Relaxed surfaces of Sb2I2V (R-3m)

Miller indices refer to the conventional cell with roughly a = 4.1 Å, c = 67.3 Å. A slab's termination, or an adsorbate's site, needn't be the most stable one. Unless it was free, the lattice is the bulk crystal's, which may come from another functional.

A (0001) slab (4 I, 4 Sb and 2 V atoms, net moment 6 μB), relaxed in r2SCAN+rVV10:
10
Lattice="4.1383 0 0 -2.0692 3.5839 0 0 0 33.3662" pbc="T T F"
I 0 0 7.271
V 0 2.389 8.847
I 2.069 1.195 10.42
Sb 0 0 13.853
Sb 2.069 1.195 15.436
Sb 0 2.389 17.93
Sb 0 0 19.513
I 0 2.389 22.946
V 2.069 1.195 24.519
I 0 0 26.095

A (0001) slab (4 I, 4 Sb and 2 V atoms, net moment 6 μB), relaxed in r2SCAN+rVV10:
10
Lattice="4.1383 0 0 -2.0692 3.5839 0 0 0 34.3599" pbc="T T F"
Sb 0 0 7.243
Sb 2.069 1.195 8.842
I 0 0 12.314
V 0 2.389 13.887
I 2.069 1.195 15.456
I 0 0 18.904
V 0 2.389 20.473
I 2.069 1.195 22.046
Sb 0 0 25.518
Sb 2.069 1.195 27.117
